Relaxed structures: Cr3Rh on amorphous HfO2

The learned potential PET-MAD made the oxide and the electrode by melting and quenching. DFT then relaxed the atoms toward forces of 0.1 eV/Å.

A periodic stack of oxide and electrode (Cr74Hf42O84Rh24), relaxed in r2SCAN:
224
Lattice="10.5 0 0 0 10.5 0 0 0 26.2089" pbc="T T T"
Hf 4.448 0.329 0.077
O 4.771 6.777 0.075
Hf 6.654 7.609 0.238
Hf 1.095 1.24 0.337
Hf 10.112 8.425 0.429
Hf 5.23 4.781 0.463
O 7.178 5.694 0.647
Hf 7.979 1.124 0.779
O 4.861 2.792 0.837
O 9.835 1.865 1.048
O 1.042 9.901 1.08
O 9.281 4.46 1.395
O 1.361 7.407 1.367
O 6.119 0.619 1.484
O 8.798 9.743 1.495
O 3.859 9.467 1.578
O 1.317 4.833 1.891
O 9.334 7.186 1.936
O 1.646 2.116 2.135
O 6.468 8.414 2.087
O 5.661 4.663 2.441
Hf 10.417 3.179 2.614
Hf 2.26 8.959 2.621
Hf 5.475 2.561 2.722
O 7.588 2.858 2.719
Hf 7.697 4.988 2.651
Hf 0.367 6.21 2.849
O 4.049 1.031 2.989
Hf 8.242 8.453 3.189
Hf 5.427 9.928 3.183
O 9.587 4.829 3.764
O 1.604 10.474 3.83
O 9.603 1.773 3.943
Hf 2.555 1.953 3.974
O 7.887 6.607 4.02
O 1.399 7.451 4.018
O 6.328 1.137 4.087
O 3.949 8.787 4.108
O 1.33 3.582 4.166
O 4.255 3.177 4.317
O 9.796 9.015 4.398
O 6.954 9.239 4.481
O 7.078 4.262 4.822
Hf 7.746 2.271 4.943
Hf 10.497 0.352 5.067
O 5.006 6.12 5.517
Hf 8.563 5.445 5.761
O 1.514 1.639 5.865
Hf 0.475 7.756 5.904
Hf 4.3 7.855 5.887
O 9.343 3.442 6.017
Hf 4.987 4.19 5.96
O 8.496 0.593 6.09
O 0.186 5.703 6.114
Hf 1.004 3.713 6.21
O 8.836 7.516 6.436
O 6.2 2.567 6.502
O 3.029 4.077 6.468
O 2.415 7.744 6.525
Hf 7.632 9.248 6.529
O 5.649 9.075 6.63
O 0.37 9.639 6.609
Cr 9.333 3.097 7.907
Cr 8.48 1.171 8.08
Cr 1.515 1.554 8.113
Cr 6.861 2.594 8.19
Cr 0.214 5.457 8.297
Cr 2.691 4.036 8.37
Cr 8.994 7.301 8.406
Cr 2.382 7.806 8.422
Cr 0.027 9.731 8.418
Rh 7.788 4.916 8.504
Rh 5.905 9.828 8.596
Rh 4.704 5.604 8.827
Rh 4.509 1.657 9.041
Rh 6.764 7.318 9.159
Cr 0.744 3.67 9.389
Cr 2.337 9.966 9.416
Cr 10.405 1.218 9.51
Cr 0.364 7.867 9.515
Cr 8.472 9.576 9.459
Cr 2.105 5.975 9.738
Cr 4.187 7.914 9.754
Cr 2.442 1.877 10.139
Rh 6.08 3.709 10.344
Rh 6.943 1.019 10.356
Cr 3.531 3.989 10.438
Cr 9.841 5.579 10.382
Rh 8.73 3.046 10.458
Cr 4.582 10.161 10.597
Cr 8.753 7.832 10.897
Cr 6.515 8.898 10.94
Cr 7.697 5.565 10.955
Cr 5.312 6.079 11.105
Cr 2.426 8.427 11.098
Rh 0.075 9.791 11.132
Cr 4.803 1.873 11.558
Rh 0.402 1.959 11.86
Rh 1.107 4.664 11.856
Cr 3.181 6.151 11.986
Rh 0.567 7.262 12.05
Rh 2.575 0.19 12.172
Cr 2.631 2.912 12.416
Cr 4.45 8.472 12.376
Cr 8.557 0.666 12.455
Cr 4.713 4.004 12.541
Cr 9.246 3.851 12.605
Cr 7 2.567 12.684
Rh 6.063 0.009 12.801
Rh 6.907 7.301 12.835
Cr 6.825 4.811 12.941
Cr 8.681 9.123 12.922
Cr 9.136 6.036 13.176
Cr 0.279 10.349 13.516
Cr 4.677 6.186 13.575
Cr 4.537 1.825 13.852
Cr 2.526 8.206 13.869
Cr 1.618 6.051 14.051
Cr 1.783 1.596 14.194
Cr 9.537 1.955 14.17
Cr 0.426 3.884 14.231
Cr 2.989 4.138 14.338
Cr 0.051 8.058 14.374
Cr 3.706 10.184 14.422
Cr 5.41 8.218 14.55
Cr 7.154 1.692 14.817
Cr 5.507 3.787 14.867
Cr 8.211 4.034 14.862
Cr 7.071 5.923 15.235
Cr 8.143 8.114 15.203
Cr 6.075 10.191 15.302
Cr 9.18 10.218 15.292
Cr 9.939 6.014 15.361
Rh 1.374 9.812 15.667
Cr 3.124 2.419 15.832
Rh 3.994 6.369 15.767
Cr 0.66 1.763 16.201
Cr 1.803 7.257 16.181
Cr 3.8 8.908 16.323
Cr 1.683 4.652 16.394
Cr 5.141 1.429 16.486
Rh 8.806 2.083 16.663
Cr 6.679 3.528 16.724
Cr 10.095 4.181 16.677
Cr 6.409 7.978 16.73
Cr 10.217 8.121 16.885
Cr 7.546 0.003 17.006
Cr 4.117 4.038 17.038
Cr 8.264 6.077 17.179
Rh 2.905 0.506 17.397
Rh 5.755 5.73 17.517
Rh 10.399 -0.001 17.835
Cr 1.768 2.889 17.778
Cr 0.169 6.258 17.895
Cr 8.241 8.641 17.851
Cr 2.072 8.68 17.938
Rh 5.342 9.845 17.967
Rh 2.758 6.029 18.143
Rh 6.674 1.8 18.384
Cr 4.177 2.566 18.48
O 7.434 5.434 18.876
O 2.41 2.482 19.61
Hf 6.643 7.194 19.707
O 10.395 6.356 19.768
O 8.361 8.469 19.879
Hf 1.736 0.515 19.965
O 2.073 8.903 19.978
O 10.134 10.439 20.036
O 4.744 7.389 20.147
Hf 0.038 8.368 20.063
O 4.891 3.153 20.347
O 7.302 1.704 20.404
Hf 7.117 3.899 20.366
O 6.059 9.816 20.588
O 3.706 0.363 20.716
O 8.984 3.914 20.808
Hf 0.159 4.818 21.017
O 2.327 5.239 20.951
Hf 8.132 10.348 20.951
Hf 4.145 8.913 21.152
Hf 5.42 1.3 21.274
O 6.788 5.831 21.276
Hf 3.034 3.378 21.368
O 0.967 3.04 21.654
O 1.46 0.49 22.109
O 0.195 8.355 22.124
O 9.21 0.743 22.34
O 6.659 3.489 22.418
O 2.807 8.189 22.606
O 8.151 8.63 22.65
O 6.748 0.668 22.727
O 4.096 2.174 22.665
O 0.27 5.831 22.729
Hf 2.417 6.103 22.83
Hf 0.009 1.889 23.03
O 5.112 9.102 22.959
O 4.438 6.228 23.055
Hf 6.367 5.529 23.209
O 2.737 4.149 23.341
Hf 1.531 9.584 23.521
Hf 9.513 7.37 23.644
O 9.091 3.026 23.94
Hf 6.911 9.482 23.94
O 8.274 5.658 23.973
Hf 7.127 2.307 24.091
O 6.294 7.319 24.321
Hf 4.222 7.886 24.475
O 0.659 0.811 24.596
Hf 3.891 2.967 24.611
O 5.679 4.124 24.676
O 2.376 6.778 24.748
O 0.195 8.685 24.701
O 5.354 1.452 24.849
O 3.115 9.62 24.887
O 7.852 0.505 25.114
O 8.331 8.254 25.426
Hf 9.147 4.443 25.528
O 0.591 3.856 25.575
O 10.208 6.349 25.616
O 5.614 9.27 25.616
O 2.917 1.633 25.791
O 3.332 4.509 25.942
O 7.638 2.957 26.015
Hf 1.594 5.489 26.17

A periodic stack of oxide and electrode (Cr74Hf42O84Rh24), relaxed in r2SCAN:
224
Lattice="10.5 0 0 0 10.5 0 0 0 26.6105" pbc="T T T"
O 7.117 0.975 0.072
O 6.519 5.02 0.203
O 4.039 5.908 0.342
O 4.596 3.434 0.433
Hf 3.262 1.896 0.495
O 8.576 3.525 0.595
Hf 6.023 6.955 0.68
O 4.424 8.51 0.723
O 7.125 8.812 0.704
Hf 5.661 10.23 0.699
O 9.814 8.614 0.868
Hf 6.645 2.856 0.989
O 10.236 5.418 1.115
Hf 0.138 3.474 1.235
O 2.237 3.663 1.397
O 7.859 6.617 1.528
Hf 0.604 7.192 1.61
O 1.837 8.866 1.666
Hf 0.321 10.375 1.691
O 4.984 1.32 1.762
O 2.069 1.04 1.856
Hf 3.881 4.767 2.052
O 8.873 10.305 2.437
Hf 8.083 8.482 2.503
O 10.241 2.083 2.553
O 5.731 4.041 2.637
O 2.315 6.587 2.65
O 5.189 6.723 2.599
O 5.938 9.495 2.713
Hf 3.676 8.31 2.753
O 7.335 2.119 2.939
O 9.836 7.545 3.21
O 3.627 10.101 3.515
O 0.467 10.436 3.791
Hf 5.548 0.68 3.907
Hf 9.117 1.115 4.017
O 3.269 4.605 3.974
Hf 2.201 0.969 4.062
O 3.98 2.024 4.235
Hf 6.933 3.689 4.266
O 0.295 5.226 4.398
O 7.447 7.955 4.379
O 7.466 0.134 4.626
O 7.677 5.537 4.566
O 3.838 7.409 4.649
Hf 2.116 6.161 4.752
Hf 5.807 6.647 4.789
Hf 9.322 6.788 5.049
O 8.846 3.004 5.061
O 1.591 2.594 5.158
O 0.885 7.633 5.44
O 6.185 2.325 5.485
O 5.362 4.806 5.516
Hf 3.771 3.44 5.657
O 5.184 10.13 5.686
O 2.305 10.359 5.835
Hf 0.088 3.752 5.872
O 9.822 0.568 5.958
Hf 7.11 9.351 6.128
Hf 0.522 9.439 6.334
O 2.27 4.866 6.367
O 9.057 8.441 6.387
O 6.103 7.577 6.524
O 9.65 5.524 6.603
Cr 7.679 2.384 6.912
O 3.707 1.972 7.139
Hf 3.849 10.474 7.18
Cr 8.911 1.075 7.542
Rh 5.587 4.706 8.049
Cr 1.763 5.141 8.216
Rh 6.694 0.143 8.445
Cr 9.723 5.242 8.374
Cr 6.265 7.802 8.415
Cr 8.771 8.797 8.42
Cr 9.785 2.987 8.615
Rh 1.507 2.04 8.654
Cr 4.762 2.426 8.77
Rh 0.983 9.612 8.841
Cr 7.156 2.532 9.081
Cr 7.598 4.809 9.287
Cr 2.926 8.042 9.307
Cr 0.757 6.731 9.503
Cr 8.113 7.132 9.621
Cr 4.999 9.081 9.685
Cr 3.181 5.516 9.817
Cr 5.28 6.45 9.781
Rh 3.143 0.168 9.993
Cr 1 4.108 10.037
Cr 8.57 0.927 10.171
Cr 9.899 8.662 10.35
Cr 5.525 1.157 10.499
Cr 5.301 3.889 10.52
Rh 3.07 2.866 10.647
Cr 7.312 9.453 10.626
Cr 0.294 1.476 10.708
Cr 9.154 3.566 10.702
Cr 9.984 5.752 11.088
Cr 3.392 7.98 11.419
Cr 7.156 2.957 11.509
Cr 7.242 5.519 11.463
Cr 6.095 7.758 11.454
Cr 1.327 9.87 11.467
Cr 2.015 5.38 11.749
Cr 0.936 7.785 11.954
Cr 9.341 10.108 11.993
Rh 4.591 5.873 12.158
Cr 8.697 7.415 12.176
Cr 4.858 9.819 12.248
Cr 3.022 1.086 12.272
Cr 7.085 0.69 12.406
Cr 5.041 2.011 12.607
Cr 9.142 2.016 12.592
Rh 0.515 3.64 12.772
Cr 8.622 4.673 13.149
Cr 5.962 4.204 13.2
Cr 7.27 8.929 13.175
Rh 0.728 0.939 13.328
Rh 3.214 3.626 13.283
Cr 0.204 6.182 13.424
Cr 2.724 6.724 13.517
Cr 6.667 6.479 13.653
Rh 2.458 9.265 13.687
Cr 10.28 8.838 13.751
Cr 4.98 8.276 13.987
Cr 7.261 2.351 14.073
Rh 8.72 0.212 14.512
Cr 3.308 1.14 14.481
Cr 8.798 7.049 14.566
Rh 5.858 0.145 14.651
Rh 4.605 5.538 14.889
Rh 5.075 2.809 15.041
Rh 9.468 2.848 15.004
Cr 1.982 4.972 14.966
Cr 1.48 2.544 15.181
Cr 7.638 4.681 15.287
Cr 0.827 7.45 15.306
Cr 7.421 8.597 15.442
Cr 10.36 5.091 15.465
Cr 0.832 10.242 15.49
Cr 3.063 7.497 15.668
Cr 6.432 6.483 16.125
Rh 3.613 9.942 16.095
Cr 9.677 9.019 16.514
Cr 9.642 1.155 16.722
Cr 5.483 8.562 16.672
Rh 7.284 2.647 16.752
Cr 5.329 1.185 16.938
Cr 8.72 6.711 16.927
Cr 3.29 2.211 16.988
Cr 5.037 4.158 16.999
Cr 2.013 5.732 17.015
Rh 7.577 10.469 17.05
Cr 1.157 3.361 17.157
Cr 1.19 0.907 17.353
Rh 1.615 8.813 17.36
Rh 9.218 4.337 17.519
Rh 4.333 6.491 17.56
Cr 6.808 4.937 17.799
Cr 0.222 6.839 17.847
Cr 7.462 8.182 18.001
Cr 3.263 0.448 18.348
Cr 5.276 10.045 18.395
Rh 3.126 4.157 18.536
Rh 9.967 2.173 18.74
O 6.855 5.076 19.699
O 0.126 6.852 19.668
O 7.699 7.97 19.903
Hf 8.621 6.146 19.954
O 3.094 0.921 20.087
Hf 1.619 2.276 20.348
O 5.713 10.106 20.251
O 2.113 4.195 20.626
O 10.22 2.045 20.909
O 4.754 3.037 21.174
Hf 1.277 6.05 21.155
Hf 4.671 0.951 21.406
Hf 7.19 9.223 21.443
Hf 6.236 4.381 21.45
O 9.836 5.353 21.46
O 9.096 10.119 21.508
O 3.305 6.266 21.556
O 7.709 3.243 22.058
O 7.473 5.915 22.107
Hf 8.818 1.514 22.236
O 1.278 7.864 22.227
O 3.482 9.913 22.171
O 6.81 0.66 22.322
O 2.514 2.14 22.365
O 5.629 8.105 22.504
Hf 3.238 4.042 22.557
Hf 3.524 7.922 22.694
O 8.352 8.227 22.89
Hf 10.3 9.079 22.893
O 1.374 4.907 22.989
O 5.107 4.784 23.133
Hf 8.982 4.67 23.162
O 0.792 0.336 23.404
O 4.701 1.348 23.441
O 9.785 2.857 23.523
Hf 2.948 0.483 23.94
Hf 6.934 7.118 23.855
O 2.98 6.512 24.205
O 8.633 0.723 24.265
Hf 6.41 1.003 24.528
O 7.449 5.15 24.489
O 3.118 9.046 24.519
O 3.193 3.91 24.684
O 9.952 5.46 24.781
O 10.133 8.836 24.778
Hf 0.049 1.566 24.935
Hf 1.462 5.118 24.975
O 6.649 9.553 24.952
O 6.281 2.897 25.247
Hf 5.165 4.578 25.235
O 5.369 6.896 25.218
O 2.011 1.283 25.556
O 8.04 7.351 25.574
Hf 8.592 9.442 25.845
O 4.455 0.635 25.868
O 0.575 3.352 25.884
Hf 3.259 7.557 25.871
O 1.515 6.717 26.343
Hf 8.532 5.511 26.425
O 9.983 0.594 26.575

A periodic stack of oxide and electrode (Cr74Hf42O84Rh24), relaxed in r2SCAN:
224
Lattice="10.5 0 0 0 10.5 0 0 0 25.9144" pbc="T T T"
Hf 1.089 3.747 0.135
O 3.288 4.182 0.136
O 4.894 9.084 0.09
O 5.684 3.414 0.266
O 7.039 5.434 0.443
O 9.54 6.96 0.423
O 7.543 8.758 0.4
Hf 1.196 0.081 0.53
O 9.523 0.013 0.586
Hf 4.899 5.358 0.728
O 3.285 6.983 0.66
Hf 3.96 2.354 1.014
Hf 7.954 3.592 1.018
Hf 1.14 6.846 0.976
O 5.676 0.891 1.184
Hf 7.751 7.06 1.391
O 2.045 2.7 1.705
O 0.89 4.989 1.791
O 2.391 9.287 1.844
O 9.828 2.825 1.883
O 5.73 7.048 2.03
Hf 4.201 8.502 1.983
O 0.788 0.434 2.484
Hf 9.3 0.763 2.643
O 7.617 2.185 2.593
O 4.78 4.719 2.661
O 0.406 7.499 2.736
O 7.601 4.764 2.767
O 4.315 2.078 2.933
O 7.627 10.149 3.052
Hf 6.036 1.006 3.229
Hf 0.855 3.382 3.292
O 4.802 9.851 3.277
O 8.199 7.332 3.362
Hf 1.273 9.198 3.651
O 3.419 7.726 3.805
Hf 6.127 6.033 3.991
O 9.843 9.659 4.099
O 2.235 4.802 4.156
Hf 3.929 3.584 4.276
O 9.938 4.631 4.284
Hf 9.884 6.62 4.349
O 9.665 1.996 4.375
O 2.233 2.329 4.412
Hf 8.134 3.508 4.354
O 6.079 2.714 4.614
O 6.12 7.904 4.877
Hf 7.9 9.113 4.864
O 2.498 10.088 4.975
O 4.601 5.405 5.132
O 1.038 7.465 5.111
O 6.298 0.052 5.197
Hf 2.761 6.432 5.25
Hf 4.489 9.197 5.249
O 7.442 5.216 5.294
O 8.931 7.518 5.928
Hf 2.489 1.284 6.198
O 4.057 2.789 6.266
O 7.961 2.547 6.358
O 8.61 10.202 6.439
Hf 9.68 1.406 6.534
Hf 5.944 1.689 6.47
O 3.613 7.826 6.459
O 4.284 0.241 6.62
O 0.887 2.53 6.555
Cr 7.984 6.138 6.998
Cr 9.687 7.955 7.979
Cr 8.169 3.241 8.232
Cr 3.992 3.296 8.151
Cr 2.985 7.346 8.153
Cr 8.889 9.602 8.292
Cr 0.807 3.004 8.355
Cr 9.11 5.398 8.422
Rh 1.092 5.681 8.506
Cr 4.108 10.407 8.539
Rh 1.143 0.135 8.552
Cr 6.963 7.282 8.755
Rh 6.329 9.728 8.893
Rh 5.86 2.054 8.955
Cr 6.558 4.689 8.986
Cr 3.132 1.712 9.321
Cr 9.712 1.755 9.285
Rh 3.959 5.442 9.262
Cr 1.599 8.415 9.382
Cr 4.444 8.232 9.456
Cr 2.328 3.733 10.034
Cr 7.713 0.679 10.199
Cr 9.981 7.04 10.228
Rh 10.131 4.054 10.374
Cr 8.037 8.211 10.359
Cr 7.722 2.935 10.618
Cr 5.878 6.372 10.566
Cr 1.043 1.575 10.706
Cr 7.923 5.388 10.686
Rh 9.959 9.94 10.682
Cr 1.676 5.975 10.77
Cr 5.478 3.51 10.935
Rh 3.08 9.923 10.911
Cr 5.421 0.719 10.99
Cr 3.435 7.263 11.276
Cr 5.442 8.765 11.474
Cr 1.311 8.147 11.802
Cr 9.654 1.804 11.87
Rh 3.116 1.904 11.939
Rh 3.638 4.664 12.006
Cr 1.216 3.857 12.267
Rh 7.539 9.837 12.348
Rh 10.26 5.929 12.399
Cr 7.161 1.846 12.569
Cr 6.5 4.618 12.599
Rh 7.654 7.009 12.554
Cr 1.224 10.426 12.646
Cr 9.727 8.392 12.711
Cr 8.935 3.931 12.915
Rh 5.056 6.692 12.998
Cr 4.997 0.227 13.23
Cr 5.038 2.539 13.247
Rh 3.346 8.717 13.459
Cr 9.429 0.091 13.629
Cr 2.232 6.259 13.588
Cr 0.74 2.139 13.685
Cr 6.014 8.639 13.961
Cr 2.787 3.33 14.077
Cr 0.96 8.752 14.249
Cr 2.815 0.633 14.363
Cr 8.852 2.349 14.413
Cr 0.397 4.303 14.54
Cr 4.66 4.79 14.473
Cr 6.802 3.455 14.568
Cr 6.705 0.712 14.677
Rh 9.868 6.705 14.808
Cr 8.324 8.646 14.79
Rh 6.926 6.241 15.031
Cr 0.568 0.394 15.284
Cr 4.617 2.07 15.449
Cr 4.278 7.155 15.411
Cr 4.66 9.831 15.6
Cr 1.618 6.827 15.713
Cr 2.963 4.949 15.797
Cr 1.903 2.523 16.121
Cr 8.345 4.511 16.053
Cr 2.678 8.692 16.13
Rh 8.675 0.219 16.267
Cr 10.084 2.615 16.277
Cr 6.671 8.515 16.318
Cr 5.604 4.361 16.563
Rh 10.498 8.789 16.642
Cr 7.428 2.441 16.684
Cr 6.049 0.313 16.938
Rh 2.974 0.557 16.955
Rh 0.306 5.108 16.996
Cr 8.841 6.859 16.982
Cr 3.433 6.708 17.75
Cr 0.23 0.774 17.791
Rh 2.92 3.807 17.763
Rh 6.768 6.24 17.819
Cr 8.322 8.756 17.798
Rh 4.997 2.236 17.924
Cr 4.736 7.965 17.976
Cr 0.61 2.79 18.422
Cr 6.834 3.745 18.38
Cr 9.104 3.859 18.42
Cr 8.718 1.666 18.557
O 1.991 7.342 19.011
O 1.262 0.033 19.184
O 3.413 5.328 19.397
Hf 0.521 8.653 19.399
O 8.745 8.767 19.63
O 4.037 1.851 19.725
Hf 1.39 5.557 19.672
Hf 5.252 5.616 20.046
Hf 8.472 6.674 20.102
O 4.856 7.699 20.083
O 8.037 1.108 20.202
O 9.164 4.561 20.174
O 1.177 2.691 20.251
O 6.298 3.598 20.257
O 10.48 6.887 20.447
Hf 2.423 0.989 20.507
Hf 5.871 1.515 20.568
O 6.213 10.012 20.912
O 2.48 9.327 21.145
O 7.135 5.662 21.299
Hf 8.29 9.765 21.312
O 10.339 9.54 21.425
Hf 4.523 9.053 21.483
O 1.909 4.892 21.64
Hf 7.983 3.778 21.718
O 4.192 0.667 21.844
O 7.698 7.914 21.78
O 4.694 5.584 22.06
Hf 0.708 3.278 22.2
O 6.75 2.195 22.338
O 1.759 1.438 22.405
O 9.435 2.259 22.678
O 9.723 4.74 22.659
Hf 1.171 8.897 22.844
Hf 6.499 6.558 23.048
O 5.253 8.26 23.181
Hf 3.129 5.118 23.271
O 2.532 7.13 23.332
O 4.213 3.172 23.53
O 7.141 4.504 23.526
O 10.299 7.623 23.618
Hf 3.343 1.233 23.682
O 2.92 9.655 23.819
O 1.704 3.622 23.9
O 8.081 10.15 24.047
Hf 6.088 2.87 24.136
O 0.154 10.197 24.089
O 5.32 0.916 24.321
Hf 9.588 5.759 24.344
O 7.96 7.019 24.317
Hf 9.389 1.307 24.436
O 4.833 6.124 24.599
Hf 3.82 7.97 24.657
Hf 9.34 8.747 25.078
O 1.005 5.701 25.178
O 7.659 1.951 25.4
O 0.51 1.85 25.463
O 9.421 4.102 25.567
Hf 6.473 10.395 25.601
O 2.979 1.045 25.735
O 0.892 8.65 25.856

A periodic stack of oxide and electrode (Cr74Hf42O84Rh24), relaxed in r2SCAN:
224
Lattice="10.5 0 0 0 10.5 0 0 0 26.017" pbc="T T T"
Hf 8.169 4.91 0.046
Hf 5.459 2.037 0.078
Hf 8.639 9.257 0.233
Hf 5.547 7.016 0.351
O 1.783 0.483 0.474
O 4.326 0.479 0.68
O 6.833 8.726 0.87
O 1.296 5.455 0.992
O 9.725 7.685 0.976
O 1.732 8.227 0.993
O 6.893 1.114 1.258
O 5.111 3.424 1.402
O 6.97 5.807 1.498
O 3.93 5.948 1.524
O 4.344 8.514 1.516
O 9.383 4.786 1.584
O 10.43 2.265 1.707
O 2.572 3.26 1.723
O 9.498 10.073 1.845
Hf 2.552 1.181 2.303
Hf 5.644 10.109 2.325
Hf 0.681 4.133 2.392
Hf 8.492 1.456 2.538
Hf 0.241 8.396 2.635
O 7.683 3.211 3.047
Hf 4.178 4.176 2.953
O 4.248 0.779 3.13
Hf 3.718 7.409 3.147
O 1.582 10.063 3.057
Hf 8.125 5.199 3.186
O 9.422 6.924 3.427
O 7.281 0.107 3.539
O 1.765 7.257 3.618
O 4.939 5.854 3.792
O 2.279 4.671 3.888
O 5.043 8.838 3.937
O 9.889 4.263 4.022
O 1.741 1.98 4.052
O 9.481 1.199 4.441
O 4.485 3.143 4.642
O 10.226 9.054 4.622
Hf 0.972 0.115 4.928
O 7.385 6.25 4.854
Hf 1.953 6.093 5.447
O 3.62 7.356 5.386
Hf 9.056 7.447 5.354
Hf 7.76 0.336 5.529
Hf 9.853 2.926 5.605
Hf 2.598 3.086 5.634
O 5.74 0.516 5.657
Hf 5.439 6.209 5.773
O 2.573 9.923 5.822
Hf 4.453 9.394 5.934
O 7.796 2.426 5.993
O 7.91 8.944 5.979
O 0.929 4.225 6.112
O 0.208 6.702 6.145
O 0.786 1.617 6.398
Hf 5.694 2.53 6.418
O 6.137 4.486 6.422
O 3.413 4.933 6.407
O 3.708 2.108 6.92
O 5.689 7.932 6.864
Cr 10.272 5.218 7.487
Cr 7.377 8.473 7.826
Cr 8.491 2.481 7.892
Cr 10.361 1.265 8.161
Cr 6.567 4.945 8.175
Rh 4.834 0.822 8.36
Rh 7.512 0.419 8.541
Cr 3.452 4.587 8.492
Cr 5.723 6.917 8.639
Rh 2.517 9.684 8.559
Rh 2.397 1.985 8.788
Cr 8.556 7.014 8.791
Cr 8.585 4.373 8.97
Cr 0.7 5.58 8.956
Rh 3.127 6.932 9.268
Cr 6.485 3.044 9.353
Cr 4.804 9.102 9.358
Cr 0.121 2.902 9.455
Cr 0.56 8.454 9.551
Cr 9.329 9.729 9.702
Cr 7.008 8.566 10.14
Cr 0.9 0.307 10.19
Cr 4.357 2.767 10.159
Cr 4.86 5.05 10.179
Cr 3.542 0.464 10.406
Cr 2.243 4.389 10.392
Cr 6.148 0.844 10.505
Rh 8.678 1.932 10.681
Cr 7.128 5.796 10.702
Rh 9.563 4.917 10.959
Cr 5.066 7.39 11.006
Cr 2.761 8.688 10.968
Cr 8.896 7.392 11.138
Rh 1.003 6.628 11.182
Cr 2.193 2.184 11.384
Cr 6.594 3.431 11.644
Cr 3.269 6.279 11.844
Cr 0.168 9.009 11.944
Cr 5.228 9.734 11.943
Rh 8.156 9.914 11.89
Cr 10.437 0.729 12.305
Rh 0.128 3.097 12.295
Cr 4.007 3.737 12.27
Cr 6.891 7.666 12.378
Cr 2.526 10.413 12.38
Cr 4.612 1.641 12.571
Cr 6.827 1.238 12.744
Rh 5.494 5.59 12.904
Rh 8.125 5.311 13.188
Rh 1.926 4.728 13.27
Cr 10.238 6.533 13.261
Rh 1.845 7.944 13.343
Cr 4.413 8.009 13.269
Cr 8.504 2.763 13.437
Cr 8.735 8.186 13.658
Rh 2.244 2.051 13.885
Cr 6.366 9.477 13.973
Cr 6.313 3.497 14.052
Cr 0.889 10.259 14.276
Cr 3.791 10.383 14.341
Rh 8.72 0.285 14.386
Cr 10.171 4.252 14.496
Cr 3.515 6.159 14.586
Cr 4.127 3.594 14.669
Cr 6.914 6.877 14.654
Cr 6.028 1.438 14.843
Cr 0.22 2.029 15.188
Cr 10.368 8.488 15.175
Rh 1.103 6.254 15.348
Cr 2.804 8.48 15.455
Cr 8.452 2.489 15.702
Cr 9.142 6.52 15.722
Cr 2.031 3.977 15.793
Rh 5.136 7.859 15.809
Cr 7.803 4.621 15.9
Cr 5.174 5.286 15.859
Cr 7.863 8.886 16.015
Cr 3.567 1.823 16.214
Cr 2.023 10.429 16.241
Cr 4.902 10.183 16.328
Cr 5.918 2.962 16.555
Rh 10.015 0.083 16.711
Cr 10.391 4.158 16.679
Rh 7.289 0.646 16.837
Cr 3.09 6.387 16.974
Cr 1.518 2.107 17.157
Cr 7.033 6.727 17.181
Rh 1.186 8.225 17.253
Cr 9.122 7.841 17.538
Rh 3.709 4.076 17.648
Cr 5.151 1.211 17.814
Cr 3.631 8.954 17.811
Cr 6.52 8.771 17.879
Rh 8.877 5.19 18.079
Rh 6.239 4.68 18.186
Cr 9.698 2.415 18.317
Cr 7.804 2.578 18.263
Cr 4.777 7.176 18.273
O 1.131 1.472 18.971
O 10.258 8.018 19.125
Hf 0.754 9.843 19.424
O 2.923 9.889 19.508
O 4.856 1.092 19.703
O 6.903 8.956 19.839
O 3.669 3.51 19.9
Hf 2.879 1.591 19.965
Hf 7.146 6.799 19.97
O 7.274 2.385 20.123
O 8.964 5.652 20.213
O 9.826 2.897 20.269
O 6.28 4.775 20.346
O 4.994 7.203 20.299
Hf 4.831 9.418 20.3
Hf 3.765 5.486 20.412
O 9.631 0.042 20.498
O 1.919 5.945 20.625
Hf 0.162 6.818 20.772
Hf 5.44 2.817 20.926
Hf 8.206 3.981 21.057
O 1.615 0.644 21.349
O 0.984 8.581 21.401
O 8.658 7.83 21.475
Hf 7.979 9.751 21.458
Hf 10.334 1.658 21.739
O 6.06 10.463 21.706
O 3.846 1.916 21.923
O 3.875 9.115 22.129
O 4.476 4.734 22.203
O 1.304 3.17 22.487
O 6.59 3.038 22.621
O 7.369 5.542 22.558
O 10.219 6.018 22.605
O 8.676 0.779 22.663
O 9.216 3.271 22.733
Hf 2.006 9.582 22.786
O 7.164 8.765 23.317
Hf 8.469 7.073 23.441
Hf 5.39 9.809 23.547
Hf 2.716 2.104 23.573
Hf 5.811 4.771 23.659
O 0.919 0.864 23.785
Hf 0.272 4.386 23.803
Hf 7.991 2.051 24.049
O 3.434 0.184 24.116
O 6.27 0.921 24.461
O 1.854 8.508 24.474
O 1.776 5.642 24.563
O 9.605 8.355 24.606
O 4.082 3.057 24.789
O 9.568 5.79 24.942
O 7.033 6.368 24.951
O 4.756 8.478 25.001
O 1.533 3.136 25.12
O 4.592 5.633 25.111
O 9.439 3.207 25.163
O 6.848 3.54 25.184
O 8.981 0.669 25.393
Hf 0.667 7.161 25.592
Hf 0.258 1.585 25.758
Hf 3.097 9.397 25.945
Hf 2.948 4.666 25.958
